Relaxed surfaces of HoFe6Ga6 (Immm)

Miller indices refer to the conventional cell with roughly a = 5.0 Å, b = 8.5 Å, c = 8.6 Å. A slab's termination, or an adsorbate's site, needn't be the most stable one. Unless it was free, the lattice is the bulk crystal's, which may come from another functional.

A (010) slab (18 Fe, 18 Ga and 3 Ho atoms, net moment 39.8 μB), relaxed in r2SCAN with the first 13 atoms held:
39
Lattice="5.003 0 0 0 8.6059 0 0 0 26.721" pbc="T T F"
Ga 2.502 4.303 11.938
Fe 2.502 0 12.581
Fe 1.251 2.151 12.649
Fe 3.752 2.151 12.649
Fe 1.251 6.454 12.649
Fe 3.752 6.454 12.649
Fe 0 4.303 12.717
Ga 0 0 13.359
Ga 2.502 1.331 14.783
Ga 0 2.694 14.783
Ho 2.502 4.303 14.783
Ga 0 5.911 14.783
Ga 2.502 7.275 14.783
Ga 0 0 7.594
Ga 2.502 4.303 8.14
Fe 0 4.303 8.331
Fe 1.219 2.109 8.387
Fe 3.785 2.109 8.387
Fe 1.219 6.497 8.387
Fe 3.785 6.497 8.387
Fe 2.502 0 8.513
Ho 0 0 10.479
Ga 2.502 1.646 10.537
Ga 0 2.988 10.537
Ga 0 5.618 10.537
Ga 2.502 6.96 10.537
Ga 0 0 16.261
Fe 0 4.303 16.822
Fe 1.256 2.157 16.908
Fe 3.747 2.157 16.908
Fe 1.256 6.449 16.908
Fe 3.747 6.449 16.908
Fe 2.502 0 16.971
Ga 2.502 4.303 17.616
Ho 0 0 19.121
Ga 2.502 1.639 19.053
Ga 0 2.999 19.062
Ga 0 5.607 19.062
Ga 2.502 6.967 19.053

A (101) slab (18 Fe, 18 Ga and 3 Ho atoms, net moment 42.6 μB), relaxed in r2SCAN with the first 13 atoms held:
39
Lattice="6.5567 0 0 -0.9998 6.48 0 0 0 26.9615" pbc="T T F"
Ga 4.547 1.724 11.995
Ga 0.95 4.808 12.135
Fe 2.324 0.818 12.804
Fe 0.391 2.387 12.804
Fe 5.102 4.058 12.804
Fe 3.257 5.73 12.804
Ga 2.698 3.309 13.473
Ga -0.899 6.393 13.612
Fe 1.37 1.637 14.966
Ho 4.648 1.637 14.966
Ga -0.057 3.796 14.966
Fe 4.148 4.877 14.966
Ga 1.796 5.957 14.966
Ga 6.546 0.009 7.755
Ga 2.774 3.244 8.023
Fe 2.277 0.813 8.502
Fe 0.452 2.389 8.51
Fe 5.101 4.105 8.502
Fe 3.265 5.669 8.51
Ga 4.641 1.643 8.998
Ga 0.913 4.84 9.019
Fe 3.267 0 10.602
Fe -0.502 3.252 10.602
Ho 6.555 0.001 10.69
Ga 1.866 2.194 10.689
Ga 3.673 4.302 10.689
Ga 2.619 3.376 16.288
Ga -0.958 6.444 16.467
Fe 2.373 0.913 17.133
Fe 0.429 2.479 17.132
Fe 5.016 3.995 17.133
Fe 3.173 5.678 17.132
Ga 0.742 4.986 17.872
Ga 4.803 1.504 18.007
Fe 3.232 0.006 19.199
Ho 2.74 3.273 19.214
Fe 6.044 3.285 19.199
Ga 0.85 1.042 19.291
Ga 4.657 5.481 19.291

A (001) slab (18 Fe, 18 Ga and 3 Ho atoms, net moment 42.6 μB), relaxed in r2SCAN with the first 13 atoms held:
39
Lattice="5.003 0 0 0 8.5364 0 0 0 26.9176" pbc="T T F"
Ga 2.502 4.268 11.973
Ga 2.502 0 12.25
Fe 1.251 2.134 12.793
Fe 3.752 2.134 12.793
Fe 1.251 6.402 12.793
Fe 3.752 6.402 12.793
Ga 0 4.268 13.336
Ga 0 0 13.613
Ga 2.502 1.424 14.945
Fe 0 2.202 14.945
Ho 2.502 4.268 14.945
Fe 0 6.334 14.945
Ga 2.502 7.113 14.945
Ga 0 0 7.748
Ga 0 4.268 8.08
Fe 1.212 2.114 8.51
Fe 3.791 2.114 8.51
Fe 1.212 6.422 8.51
Fe 3.791 6.422 8.51
Ga 2.502 0 8.906
Ga 2.502 4.268 9.122
Fe 2.502 2.065 10.605
Fe 2.502 6.471 10.605
Ho 0 0 10.687
Ga 0 2.881 10.68
Ga 0 5.656 10.68
Ga 0 0 16.286
Ga 0 4.268 16.55
Fe 1.257 2.136 17.093
Fe 3.746 2.136 17.093
Fe 1.257 6.4 17.093
Fe 3.746 6.4 17.093
Ga 2.502 0 17.688
Ga 2.502 4.268 17.995
Ho 0 0 19.241
Fe 2.502 2.068 19.16
Ga 0 2.925 19.244
Ga 0 5.611 19.244
Fe 2.502 6.469 19.16

A (011) slab (24 Fe, 24 Ga and 4 Ho atoms, net moment 56.7 μB), relaxed in r2SCAN:
52
Lattice="5.003 0 0 0 12.1215 0 0 0 27.4611" pbc="T T F"
Fe 1.187 0.003 7.816
Fe 3.816 0.003 7.816
Ga 0 9.912 8.469
Ga 2.502 8.265 8.649
Ga 0 2.095 8.658
Ga 2.502 3.796 8.675
Fe 0 7.545 9.222
Fe 2.502 1.393 9.26
Ga 0 4.935 9.486
Ga 2.502 10.932 9.584
Ho 2.502 6.084 10.597
Fe 1.237 3.026 10.733
Fe 3.766 3.026 10.733
Fe 1.23 9.083 10.716
Fe 3.773 9.083 10.716
Ho 0 12.106 10.69
Ga 0 7.184 11.822
Ga 2.502 1.137 11.852
Fe 0 4.61 12.165
Fe 2.502 10.657 12.184
Ga 2.502 4.1 12.688
Ga 0 10.118 12.731
Ga 0 2.096 12.806
Ga 2.502 8.156 12.78
Fe 1.253 0.017 13.739
Fe 3.75 0.017 13.739
Fe 1.253 6.093 13.722
Fe 3.75 6.093 13.722
Ga 0 4.014 14.655
Ga 0 8.114 14.731
Ga 2.502 10.075 14.681
Ga 2.502 2.01 14.773
Fe 0 1.5 15.296
Fe 2.502 7.575 15.278
Ga 2.502 4.973 15.61
Ga 0 11.048 15.639
Fe 1.237 3.084 16.728
Fe 3.766 3.084 16.728
Fe 1.23 9.148 16.745
Fe 3.773 9.148 16.745
Ho 0 6.125 16.771
Ho 2.502 0.025 16.864
Ga 2.502 7.3 17.877
Ga 0 1.175 17.975
Fe 2.502 4.717 18.202
Fe 0 10.687 18.239
Ga 2.502 2.314 18.786
Ga 0 4.015 18.803
Ga 2.502 9.967 18.812
Ga 0 8.32 18.992
Fe 1.187 6.106 19.645
Fe 3.816 6.106 19.645
